Relaxed structures from a DFT study of C on Si's site at the double Shockley stacking fault (6,2) on (0001) in SiC (P63mc); 4H polytype

They can include metastable forms, forms that only their symmetry keeps from distorting, and reference structures, such as a clean host or a free molecule. Many lattices were held, and may come from another functional. Learned potentials proposed many of the starting structures, and made any amorphous part.

A periodic cell with the fault and a point defect at one site (145 C and 143 Si atoms), relaxed in r2SCAN:
288
Lattice="9.2277 -5.3276 0 0 10.6552 0 -1.538 0.8879 30.1994" pbc="T T T"
Si 4.615 -2.665 0.007
Si 7.69 -2.665 0.007
Si 0.001 -0.001 0.007
Si 3.077 -0.001 0.008
Si 6.153 -0.001 0.007
Si 1.539 2.663 0.007
Si 4.615 2.663 0.007
Si 7.691 2.663 0.007
Si 0.001 5.326 0.007
Si 3.077 5.326 0.007
Si 6.153 5.326 0.007
Si 1.539 7.99 0.007
C 4.615 -2.666 1.896
C 7.691 -2.665 1.895
C 0.002 -0.002 1.895
C 3.077 -0.002 1.896
C 6.153 -0.002 1.895
C 1.54 2.662 1.895
C 4.616 2.662 1.895
C 7.691 2.662 1.895
C 0.002 5.326 1.896
C 3.078 5.326 1.895
C 6.153 5.326 1.896
C 1.54 7.99 1.895
Si 7.691 -4.441 2.529
Si 6.153 -1.778 2.529
Si 1.539 0.886 2.529
Si 4.616 0.886 2.529
Si 7.691 0.886 2.529
Si 0.002 3.55 2.529
Si 6.154 3.55 2.529
Si 3.078 3.55 2.529
Si 1.54 6.214 2.529
Si 4.615 6.214 2.529
Si 0.002 8.877 2.529
Si 3.077 8.877 2.529
C 7.692 -4.441 4.423
C 3.077 -1.778 4.423
C 6.153 -1.778 4.423
C 1.54 0.886 4.423
C 4.615 0.886 4.423
C 7.691 0.886 4.423
C 0.002 3.55 4.423
C 6.154 3.55 4.423
C 3.078 3.55 4.423
C 1.54 6.213 4.423
C 4.616 6.214 4.423
C 0.002 8.877 4.423
Si 4.615 -2.665 5.05
Si 7.691 -2.665 5.049
Si 0.002 -0.002 5.049
Si 3.077 -0.002 5.049
Si 6.153 -0.002 5.05
Si 1.54 2.662 5.049
Si 4.616 2.663 5.05
Si 7.692 2.662 5.05
Si 0.002 5.326 5.049
Si 3.078 5.326 5.05
Si 6.154 5.326 5.049
Si 1.539 7.989 5.049
C 4.615 -2.664 6.938
C 7.69 -2.665 6.936
C 0.001 -0.002 6.936
C 3.076 -0.001 6.937
C 6.151 -0.002 6.938
C 1.539 2.663 6.936
C 4.615 2.664 6.938
C 7.692 2.662 6.938
C 0.001 5.325 6.937
C 3.078 5.326 6.938
C 6.154 5.327 6.937
C 1.538 7.989 6.938
Si 6.153 -3.553 7.57
Si 1.539 -0.889 7.57
Si 4.612 -0.887 7.573
Si 7.69 -0.889 7.57
Si 0.001 1.775 7.568
Si 3.077 1.775 7.57
Si 6.153 1.775 7.569
Si 1.539 4.439 7.57
Si 4.618 4.44 7.573
Si 7.691 4.438 7.57
Si 0.001 7.099 7.572
Si 3.077 7.102 7.569
C 6.152 -3.55 9.464
C 4.607 -0.884 9.469
C 7.688 -0.889 9.464
C 0 1.775 9.461
C 3.077 1.777 9.464
C 6.152 1.775 9.461
C 1.54 4.438 9.464
C 4.621 4.443 9.469
C 7.692 4.438 9.464
C 0.001 7.095 9.469
C 3.076 7.103 9.461
C 1.537 9.766 9.464
Si 4.612 -2.662 10.089
Si 7.69 -2.665 10.087
Si 0 -0.001 10.087
Si 3.066 0.005 10.1
Si 6.149 0.001 10.089
Si 1.538 2.663 10.087
Si 4.617 2.665 10.089
Si 7.691 2.66 10.089
Si 0 5.315 10.1
Si 3.079 5.328 10.089
Si 6.162 5.333 10.1
Si 1.538 7.988 10.089
C 4.61 -2.659 11.975
C 7.688 -2.663 11.971
C 3.055 0.012 12
C 6.146 0.001 11.975
C 1.54 2.665 11.971
C 4.618 2.668 11.975
C 7.692 2.657 11.975
C 0 5.303 12
C 3.082 5.329 11.975
C 6.173 5.339 12
C 1.537 7.985 11.975
C 0 10.653 11.971
Si 7.725 -4.419 12.631
Si 3.068 -1.771 12.603
Si 6.15 -1.775 12.599
Si 1.503 0.908 12.631
Si 4.606 0.893 12.603
Si 7.69 0.878 12.603
Si 0 3.511 12.631
Si 3.079 3.553 12.599
Si 6.16 3.556 12.603
Si 1.538 6.206 12.603
Si 4.622 6.22 12.603
Si 0 8.876 12.599
C 7.855 -4.345 14.55
C 3.054 -1.754 14.486
C 6.145 -1.772 14.484
C 4.585 0.897 14.486
C 7.697 0.858 14.486
C 1.373 0.983 14.55
C 0.001 3.361 14.55
C 3.084 3.556 14.484
C 6.174 3.573 14.486
C 1.531 6.186 14.486
C 4.643 6.224 14.486
C 0 8.87 14.484
Si 6.2 -3.538 15.116
Si 1.502 -0.853 15.116
Si 4.605 -0.883 15.109
Si 7.702 -0.937 15.116
C 0 1.776 15.109
Si 3.028 1.789 15.116
Si 6.152 1.776 15.111
Si 1.526 4.391 15.116
Si 4.623 4.445 15.109
Si 7.726 4.474 15.116
Si 0 7.093 15.109
Si 3.076 7.104 15.111
C 0 1.776 16.788
C 6.151 -3.551 16.993
C 1.538 -0.889 16.993
C 4.613 -0.887 16.993
C 7.689 -0.887 16.993
C 3.077 1.776 16.993
C 6.152 1.776 16.993
C 1.539 4.441 16.993
C 4.615 4.44 16.993
C 7.69 4.438 16.993
C 0 7.102 16.993
C 3.076 7.104 16.993
Si 4.615 -2.663 17.616
Si 7.705 -2.673 17.567
Si 0 0.018 17.567
Si 3.075 0.001 17.617
Si 6.152 0 17.616
Si 1.522 2.655 17.567
Si 4.613 2.664 17.616
Si 7.69 2.664 17.616
Si 0 5.327 17.617
Si 3.076 5.327 17.616
Si 6.153 5.328 17.617
Si 1.538 7.992 17.616
C 4.614 -2.665 19.502
C 7.704 -2.672 19.47
C -0.001 0.018 19.47
C 3.076 0 19.502
C 6.153 0 19.501
C 1.522 2.656 19.47
C 4.612 2.663 19.502
C 7.688 2.666 19.501
C -0.001 5.329 19.502
C 3.073 5.328 19.501
C 6.15 5.328 19.502
C 1.538 7.994 19.501
Si 7.691 -4.438 20.117
Si 3.077 -1.775 20.128
Si 6.159 -1.78 20.113
Si 1.534 0.89 20.117
Si 4.614 0.887 20.128
Si 7.69 0.89 20.128
Si -0.001 3.55 20.117
Si 3.067 3.548 20.113
Si 6.149 3.552 20.128
Si 1.536 6.217 20.128
Si 4.612 6.215 20.128
Si -0.001 8.889 20.113
C 7.689 -4.438 22.007
C 3.076 -1.775 22.014
C 6.156 -1.778 22.005
C 1.535 0.889 22.007
C 4.613 0.888 22.014
C 7.689 0.89 22.014
C 3.069 3.549 22.005
C -0.001 3.551 22.007
C 6.149 3.552 22.014
C 1.536 6.217 22.014
C 4.612 6.215 22.014
C -0.001 8.887 22.005
Si 6.152 -3.552 22.642
Si 1.537 -0.885 22.643
Si 4.616 -0.889 22.642
Si 7.69 -0.888 22.642
Si -0.001 1.776 22.642
Si 3.073 1.775 22.642
Si 6.151 1.777 22.646
Si 1.535 4.44 22.643
Si 4.609 4.438 22.642
Si 7.688 4.442 22.642
Si -0.001 7.108 22.642
Si 3.075 7.104 22.646
C 6.151 -3.552 24.537
C 1.537 -0.887 24.537
C 4.615 -0.889 24.537
C 7.69 -0.888 24.537
C -0.001 1.776 24.537
C 3.075 1.776 24.537
C 6.151 1.776 24.539
C 1.536 4.44 24.537
C 4.611 4.439 24.537
C 7.689 4.441 24.537
C -0.001 7.106 24.537
C 3.075 7.104 24.539
Si 7.689 -4.439 25.164
Si 3.076 -1.775 25.164
Si 6.152 -1.776 25.164
Si 1.537 0.888 25.164
Si 4.613 0.888 25.164
Si 7.689 0.888 25.163
Si -0.001 3.552 25.164
Si 3.074 3.551 25.164
Si 6.151 3.552 25.164
Si 1.537 6.216 25.164
Si 4.613 6.215 25.164
Si -0.001 8.881 25.164
C 7.69 -4.44 27.052
C 3.076 -1.776 27.052
C 6.152 -1.777 27.052
C 1.538 0.888 27.052
C 4.613 0.887 27.052
C 7.69 0.887 27.052
C 0 3.551 27.052
C 3.075 3.551 27.052
C 6.151 3.552 27.052
C 1.537 6.215 27.052
C 4.614 6.215 27.052
C 0 8.879 27.052
Si 4.614 -2.664 27.686
Si 7.69 -2.664 27.686
Si 0 0 27.686
Si 3.076 0 27.686
Si 6.152 0 27.685
Si 1.538 2.663 27.686
Si 4.614 2.663 27.686
Si 7.69 2.663 27.685
Si 0 5.327 27.686
Si 3.076 5.327 27.685
Si 6.152 5.327 27.686
Si 1.538 7.991 27.685
C 4.615 -2.665 29.58
C 7.691 -2.665 29.58
C 0.001 -0.001 29.58
C 3.076 -0.001 29.58
C 6.153 -0.001 29.58
C 1.539 2.663 29.581
C 4.615 2.663 29.58
C 7.69 2.663 29.58
C 0.001 5.327 29.58
C 3.077 5.327 29.58
C 6.152 5.327 29.58
C 1.539 7.99 29.58

A periodic cell with the fault and a point defect at one site (145 C and 143 Si atoms), relaxed in r2SCAN:
288
Lattice="9.2277 -5.3276 0 0 10.6552 0 -1.538 0.8879 30.1994" pbc="T T T"
Si 4.614 -2.665 0.004
Si 7.69 -2.664 0.003
Si 0 -0.001 0.004
Si 3.076 -0.001 0.004
Si 6.152 -0.001 0.004
Si 1.538 2.663 0.004
Si 4.614 2.663 0.004
Si 7.69 2.663 0.003
Si 0 5.327 0.004
Si 3.076 5.327 0.004
Si 6.152 5.327 0.004
Si 1.538 7.991 0.003
C 4.615 -2.665 1.892
C 7.691 -2.665 1.892
C 0.001 -0.001 1.892
C 3.077 -0.001 1.892
C 6.153 -0.001 1.892
C 1.539 2.663 1.892
C 4.615 2.663 1.892
C 7.691 2.663 1.892
C 0.001 5.327 1.892
C 3.077 5.327 1.892
C 6.153 5.327 1.892
C 1.539 7.99 1.892
Si 7.691 -4.441 2.525
Si 3.077 -1.777 2.525
Si 6.153 -1.777 2.525
Si 1.539 0.887 2.525
Si 4.615 0.887 2.525
Si 7.691 0.887 2.525
Si 0.001 3.551 2.525
Si 3.077 3.551 2.525
Si 6.153 3.551 2.525
Si 1.539 6.215 2.525
Si 4.615 6.214 2.525
Si 0.001 8.878 2.525
C 7.692 -4.441 4.42
C 3.078 -1.777 4.419
C 6.154 -1.777 4.419
C 1.54 0.887 4.42
C 4.615 0.887 4.42
C 7.691 0.887 4.419
C 0.002 3.551 4.419
C 3.078 3.55 4.419
C 6.154 3.551 4.419
C 1.54 6.214 4.42
C 4.616 6.214 4.419
C 0.002 8.878 4.419
Si 4.615 -2.665 5.045
Si 7.691 -2.665 5.046
Si 0.002 -0.001 5.046
Si 3.077 -0.001 5.046
Si 6.153 -0.001 5.045
Si 1.54 2.663 5.046
Si 4.615 2.663 5.046
Si 7.691 2.663 5.045
Si 0.001 5.326 5.046
Si 3.078 5.326 5.046
Si 6.153 5.326 5.045
Si 1.54 7.99 5.045
C 4.615 -2.665 6.933
C 7.691 -2.664 6.934
C 0.002 -0.001 6.934
C 3.077 -0.001 6.934
C 6.153 -0.001 6.933
C 1.539 2.663 6.933
C 4.615 2.663 6.934
C 7.691 2.663 6.933
C 0.001 5.327 6.934
C 3.078 5.327 6.934
C 6.153 5.327 6.933
C 1.539 7.991 6.933
Si 6.153 -3.552 7.566
Si 1.539 -0.889 7.568
Si 4.615 -0.888 7.566
Si 7.69 -0.888 7.567
Si 0.001 1.775 7.566
Si 3.077 1.775 7.566
Si 6.153 1.775 7.566
Si 1.539 4.439 7.566
Si 4.616 4.439 7.567
Si 7.691 4.439 7.566
Si 0.001 7.103 7.566
Si 3.077 7.103 7.566
C 6.153 -3.552 9.46
C 4.614 -0.888 9.46
C 7.689 -0.887 9.463
C 0.001 1.775 9.46
C 3.077 1.775 9.46
C 6.153 1.776 9.46
C 1.539 4.44 9.46
C 4.617 4.44 9.463
C 7.691 4.439 9.46
C 0.001 7.103 9.46
C 3.077 7.103 9.46
C 1.539 9.765 9.463
Si 4.615 -2.664 10.085
Si 7.69 -2.664 10.087
Si 0.001 -0.001 10.087
Si 3.077 -0.001 10.087
Si 6.15 0.001 10.089
Si 1.539 2.663 10.086
Si 4.615 2.663 10.087
Si 7.691 2.663 10.085
Si 0.001 5.327 10.087
Si 3.077 5.327 10.087
Si 6.156 5.329 10.09
Si 1.539 7.987 10.09
C 4.615 -2.664 11.972
C 7.69 -2.663 11.976
C 0.002 -0.002 11.976
C 3.076 -0.002 11.976
C 6.146 0.003 11.981
C 1.539 2.663 11.973
C 4.616 2.665 11.976
C 7.691 2.663 11.972
C 0 5.327 11.976
C 3.079 5.327 11.976
C 6.16 5.331 11.981
C 1.539 7.983 11.981
Si 7.701 -4.435 12.613
Si 6.151 -1.775 12.602
Si 1.539 0.887 12.601
Si 4.605 0.893 12.613
Si 7.688 0.888 12.602
Si 0.001 3.551 12.601
Si 3.077 3.551 12.601
Si 6.155 3.553 12.602
Si 1.539 6.203 12.613
Si 4.618 6.216 12.602
Si 0.002 8.876 12.602
Si 3.077 8.876 12.602
C 7.712 -4.428 14.514
C 6.148 -1.772 14.489
C 1.539 0.885 14.485
C 4.594 0.899 14.514
C 7.685 0.889 14.489
C -0.001 3.552 14.485
C 3.079 3.552 14.485
C 6.157 3.556 14.489
C 1.539 6.191 14.514
C 4.621 6.217 14.489
C 0.003 8.872 14.489
C 3.075 8.872 14.489
Si 6.161 -3.548 15.117
Si 4.606 -0.884 15.117
Si 7.688 -0.887 15.113
Si 0.037 1.796 15.145
Si 3.041 1.796 15.145
Si 6.145 1.78 15.117
Si 1.539 4.398 15.144
Si 4.617 4.441 15.113
Si 7.699 4.444 15.117
Si 0.001 7.093 15.117
Si 3.077 7.093 15.117
Si 1.539 9.764 15.113
C 6.182 -3.544 17
C 4.592 -0.867 16.999
C 7.683 -0.884 16.998
C 6.123 1.784 16.999
C 4.622 4.443 16.998
C 7.713 4.46 16.999
C 0.008 7.073 17
C 3.07 7.073 17
C 1.539 9.758 16.997
C 0.167 1.87 17.063
C 2.912 1.87 17.064
C 1.539 4.249 17.063
Si 4.615 -2.664 17.624
Si 7.739 -2.651 17.629
Si 0.037 0.034 17.629
Si 3.041 0.034 17.629
Si 6.143 0.005 17.623
C 1.539 2.663 17.623
Si 4.567 2.677 17.629
Si 7.69 2.663 17.624
Si 0.013 5.278 17.629
Si 3.065 5.279 17.629
Si 6.162 5.332 17.623
Si 1.539 7.98 17.623
C 1.538 2.663 19.302
C 4.614 -2.664 19.506
C 7.688 -2.664 19.507
C 3.076 -0.002 19.507
C 6.15 0 19.507
C 4.615 2.664 19.506
C 7.689 2.664 19.506
C -0.001 5.328 19.507
C 3.077 5.328 19.507
C 6.153 5.328 19.507
C 1.538 7.99 19.507
C 0 10.654 19.506
Si 7.691 -4.439 20.13
Si 3.075 -1.776 20.129
Si 6.152 -1.776 20.129
Si 1.538 0.905 20.081
Si 4.612 0.888 20.13
Si 7.69 0.887 20.129
Si 0.015 3.543 20.08
Si 3.06 3.542 20.08
Si 6.151 3.552 20.129
Si 1.538 6.214 20.13
Si 4.614 6.215 20.129
Si 0 8.879 20.129
C 7.688 -4.44 22.014
C 3.075 -1.774 22.014
C 6.152 -1.777 22.014
C 1.537 0.905 21.983
C 4.613 0.888 22.014
C 7.69 0.888 22.014
C 0.014 3.543 21.983
C 3.06 3.543 21.983
C 6.149 3.551 22.014
C 1.537 6.216 22.014
C 4.611 6.216 22.014
C -0.002 8.881 22.014
Si 1.537 -0.879 22.631
Si 4.614 -0.887 22.646
Si 7.697 -0.892 22.631
Si 0.001 1.777 22.635
Si 3.072 1.777 22.635
Si 6.151 1.774 22.646
Si 1.537 4.437 22.635
Si 4.605 4.435 22.631
Si 7.687 4.44 22.646
Si 0 7.105 22.646
Si 3.073 7.105 22.646
Si 6.15 7.102 22.646
C 1.537 -0.882 24.529
C 4.614 -0.888 24.538
C 7.694 -0.891 24.529
C 0 1.776 24.531
C 3.074 1.776 24.531
C 6.151 1.775 24.538
C 1.537 4.439 24.531
C 4.608 4.437 24.529
C 7.687 4.44 24.538
C 0 7.105 24.538
C 3.074 7.105 24.538
C 6.15 7.102 24.538
Si 7.69 -4.439 25.161
Si 3.075 -1.774 25.16
Si 6.153 -1.777 25.16
Si 1.537 0.89 25.16
Si 4.612 0.888 25.161
Si 7.691 0.886 25.16
Si 0.001 3.551 25.16
Si 3.073 3.55 25.16
Si 6.149 3.551 25.16
Si 1.537 6.215 25.161
Si 4.612 6.214 25.16
Si 0 8.881 25.16
C 7.69 -4.44 27.049
C 3.075 -1.776 27.049
C 6.153 -1.776 27.049
C 1.538 0.888 27.049
C 4.613 0.888 27.049
C 7.69 0.886 27.048
C 0 3.551 27.049
C 3.075 3.551 27.048
C 6.151 3.552 27.048
C 1.538 6.214 27.049
C 4.614 6.214 27.048
C 0.001 8.88 27.049
Si 4.614 -2.664 27.681
Si 7.69 -2.664 27.683
Si 0 0 27.683
Si 3.075 0 27.683
Si 6.151 0 27.682
Si 1.538 2.663 27.683
Si 4.613 2.664 27.683
Si 7.69 2.663 27.681
Si 0 5.327 27.683
Si 3.076 5.327 27.683
Si 6.152 5.327 27.682
Si 1.538 7.991 27.682
C 4.614 -2.665 29.576
C 7.69 -2.664 29.577
C 0 -0.001 29.577
C 3.076 -0.001 29.577
C 6.152 -0.001 29.577
C 1.538 2.663 29.577
C 4.614 2.663 29.577
C 7.69 2.663 29.576
C 0 5.327 29.577
C 3.076 5.327 29.577
C 6.152 5.327 29.577
C 1.538 7.991 29.577

A periodic cell with the fault and a point defect at one site (145 C and 143 Si atoms), relaxed in r2SCAN:
288
Lattice="9.2277 -5.3276 0 0 10.6552 0 -1.538 0.8879 30.1994" pbc="T T T"
Si 4.614 -2.665 0.011
Si 7.69 -2.664 0.01
Si 0 -0.001 0.01
Si 3.076 -0.001 0.01
Si 6.153 0 0.011
Si 1.538 2.664 0.01
Si 4.614 2.663 0.01
Si 7.69 2.663 0.01
Si 0 5.327 0.011
Si 3.077 5.327 0.01
Si 6.152 5.327 0.011
Si 1.538 7.991 0.01
C 4.615 -2.665 1.899
C 7.691 -2.664 1.898
C 0.001 -0.001 1.898
C 3.078 -0.001 1.898
C 6.154 -0.001 1.899
C 1.539 2.663 1.898
C 4.616 2.663 1.898
C 7.691 2.663 1.899
C 0.001 5.327 1.899
C 3.078 5.327 1.899
C 6.153 5.327 1.899
C 1.539 7.99 1.898
Si 7.691 -4.44 2.531
Si 3.077 -1.777 2.531
Si 6.153 -1.776 2.532
Si 1.539 0.887 2.53
Si 4.616 0.887 2.531
Si 7.691 0.887 2.534
Si 0.001 3.551 2.531
Si 3.077 3.551 2.531
Si 6.154 3.551 2.532
Si 1.539 6.214 2.532
Si 4.615 6.215 2.534
Si 0.002 8.878 2.531
C 7.692 -4.44 4.425
C 3.078 -1.777 4.425
C 6.153 -1.776 4.427
C 1.54 0.887 4.423
C 4.616 0.887 4.425
C 7.692 0.887 4.431
C 0.002 3.551 4.425
C 3.078 3.551 4.425
C 6.154 3.551 4.427
C 1.54 6.214 4.427
C 4.616 6.215 4.431
C 0.002 8.878 4.425
Si 0.002 -0.001 5.05
Si 3.077 -0.001 5.049
Si 1.54 2.663 5.05
Si 4.615 -2.663 5.055
Si 7.691 -2.665 5.051
Si 6.152 -0.001 5.055
Si 4.616 2.663 5.051
Si 7.692 2.665 5.055
Si 0.003 5.325 5.055
Si 3.076 5.325 5.055
Si 6.156 5.327 5.055
Si 1.54 7.99 5.051
C 4.613 -2.661 6.944
C 7.69 -2.664 6.938
C 0.004 0.001 6.936
C 3.074 0.001 6.936
C 6.148 0 6.944
C 1.539 2.66 6.936
C 4.616 2.664 6.938
C 7.693 2.667 6.944
C 0.003 5.323 6.944
C 3.075 5.323 6.944
C 6.157 5.327 6.944
C 1.539 7.99 6.938
Si 6.151 -3.55 7.572
Si 1.539 -0.888 7.569
Si 4.605 -0.882 7.582
Si 7.688 -0.889 7.572
Si 0.002 1.775 7.569
Si 3.076 1.775 7.569
Si 6.154 1.778 7.572
Si 1.539 4.427 7.582
Si 4.618 4.439 7.572
Si 7.701 4.445 7.582
Si 0.003 7.1 7.572
Si 3.076 7.1 7.572
C 6.148 -3.546 9.464
C 4.593 -0.876 9.488
C 7.683 -0.887 9.464
C -0.001 1.777 9.458
C 3.078 1.776 9.458
C 6.157 1.781 9.464
C 1.538 4.414 9.488
C 4.621 4.44 9.464
C 7.712 4.452 9.488
C 0.003 7.097 9.464
C 3.074 7.097 9.464
C 1.538 9.765 9.458
Si 4.605 -2.659 10.089
Si 7.688 -2.663 10.086
Si 0.036 0.02 10.118
Si 3.041 0.02 10.118
Si 6.144 0.005 10.089
Si 1.538 2.622 10.118
Si 4.617 2.665 10.086
Si 7.699 2.668 10.089
Si 0 5.317 10.089
Si 3.077 5.317 10.089
Si 6.161 5.332 10.089
Si 1.539 7.988 10.086
C 7.682 -2.66 11.97
C 4.592 -2.643 11.972
C 6.122 0.008 11.972
C 0.165 0.095 12.036
C 2.911 0.095 12.036
C 1.538 2.473 12.036
C 4.621 2.668 11.97
C 7.712 2.685 11.972
C 0.007 5.297 11.972
C 3.069 5.297 11.972
C 6.182 5.336 11.972
C 1.538 7.982 11.97
Si 7.738 -4.426 12.602
Si 6.143 -1.771 12.595
Si 3.04 -1.742 12.602
C 1.538 0.887 12.595
Si 4.566 0.901 12.602
Si 7.69 0.888 12.597
Si 0.012 3.503 12.602
Si 3.064 3.503 12.602
Si 6.161 3.557 12.595
Si 1.538 6.205 12.595
Si 4.614 6.215 12.597
Si 0.036 8.914 12.602
C 1.538 0.887 14.274
C 7.688 -4.44 14.479
C 6.151 -1.776 14.48
C 4.615 0.888 14.48
C 7.69 0.887 14.479
C -0.001 3.552 14.479
C 3.077 3.552 14.479
C 6.153 3.552 14.479
C 1.538 6.213 14.479
C 4.614 6.215 14.479
C 0 8.877 14.479
C 3.076 8.877 14.48
Si 6.152 -3.552 15.102
Si 1.538 -0.871 15.053
Si 4.613 -0.888 15.104
Si 7.69 -0.889 15.102
Si 0.015 1.766 15.053
Si 3.06 1.766 15.053
Si 6.151 1.776 15.102
Si 1.538 4.438 15.103
Si 4.613 4.439 15.102
Si 7.691 4.439 15.103
Si 0 7.103 15.102
Si 3.075 7.103 15.102
C 1.538 -0.871 16.956
C 4.614 -0.889 16.989
C 7.691 -0.889 16.988
C 0.015 1.766 16.956
C 3.06 1.766 16.956
C 6.15 1.774 16.988
C 1.537 4.44 16.989
C 4.612 4.439 16.988
C 7.689 4.439 16.989
C -0.001 7.104 16.988
C 3.076 7.104 16.988
C 6.153 7.101 16.988
Si 4.615 -2.664 17.615
Si 7.697 -2.669 17.599
Si 0.002 0.001 17.603
Si 3.073 0.001 17.603
Si 6.152 -0.002 17.615
Si 1.538 2.66 17.603
Si 4.605 2.659 17.599
Si 7.688 2.663 17.615
Si 0 5.328 17.615
Si 3.074 5.328 17.615
Si 6.15 5.326 17.615
Si 1.537 8 17.599
C 4.613 -2.664 19.502
C 7.694 -2.667 19.492
C 0 0.001 19.494
C 3.073 0 19.494
C 6.151 -0.001 19.502
C 1.536 2.662 19.494
C 4.607 2.661 19.492
C 7.687 2.663 19.501
C -0.001 5.328 19.502
C 3.074 5.329 19.501
C 6.15 5.327 19.502
C 1.536 7.998 19.492
Si 3.074 -1.774 20.124
Si 6.153 -1.778 20.124
Si 1.536 0.888 20.124
Si 4.611 0.887 20.124
Si 7.688 0.888 20.129
Si 6.147 3.55 20.124
Si 0 3.551 20.124
Si 3.072 3.551 20.124
Si 1.536 6.219 20.124
Si 4.612 6.215 20.129
Si 7.689 6.214 20.124
Si -0.002 8.881 20.124
C 3.074 -1.775 22.013
C 6.152 -1.777 22.013
C 1.536 0.888 22.013
C 4.611 0.888 22.013
C 7.688 0.888 22.016
C -0.002 3.552 22.013
C 3.073 3.552 22.013
C 6.148 3.551 22.013
C 1.536 6.218 22.013
C 4.612 6.216 22.016
C 7.688 6.215 22.013
C -0.002 8.88 22.013
Si 1.536 -0.887 22.646
Si 4.612 -0.888 22.645
Si 7.688 -0.888 22.647
Si -0.002 1.776 22.646
Si 3.073 1.776 22.646
Si 6.149 1.775 22.647
Si 1.536 4.441 22.645
Si 4.611 4.439 22.647
Si 7.687 4.439 22.645
Si -0.002 7.104 22.647
Si 3.074 7.104 22.647
Si 6.15 7.103 22.647
C 6.15 -3.552 24.541
C 1.536 -0.888 24.541
C 4.613 -0.888 24.54
C 7.688 -0.888 24.541
C -0.002 1.776 24.541
C 3.074 1.776 24.541
C 6.15 1.776 24.541
C 1.536 4.44 24.54
C 4.612 4.44 24.541
C 7.688 4.439 24.54
C -0.002 7.104 24.541
C 3.074 7.104 24.541
Si 7.688 -4.44 25.167
Si 3.074 -1.776 25.167
Si 6.15 -1.776 25.167
Si 1.537 0.888 25.167
Si 4.612 0.888 25.167
Si 7.688 0.888 25.167
Si -0.001 3.552 25.167
Si 3.074 3.552 25.167
Si 6.15 3.552 25.167
Si 1.536 6.216 25.167
Si 4.612 6.216 25.167
Si -0.002 8.88 25.167
C 7.689 -4.44 27.056
C 3.075 -1.776 27.056
C 6.151 -1.776 27.056
C 1.537 0.888 27.056
C 4.613 0.888 27.055
C 7.689 0.888 27.056
C -0.001 3.552 27.056
C 3.075 3.552 27.055
C 6.151 3.552 27.056
C 1.537 6.216 27.056
C 4.613 6.216 27.056
C -0.001 8.879 27.055
Si 4.613 -2.664 27.689
Si 7.689 -2.664 27.689
Si -0.001 0 27.689
Si 3.075 0 27.689
Si 6.151 0 27.689
Si 1.537 2.664 27.689
Si 4.613 2.664 27.689
Si 7.689 2.664 27.689
Si -0.001 5.328 27.689
Si 3.075 5.328 27.689
Si 6.151 5.327 27.689
Si 1.537 7.991 27.689
C 4.614 -2.664 29.583
C 7.69 -2.664 29.583
C 0 0 29.583
C 3.077 -0.001 29.584
C 6.152 0 29.583
C 1.538 2.663 29.583
C 4.614 2.663 29.583
C 7.69 2.663 29.583
C 0 5.328 29.584
C 3.076 5.327 29.583
C 6.152 5.327 29.584
C 1.538 7.991 29.583
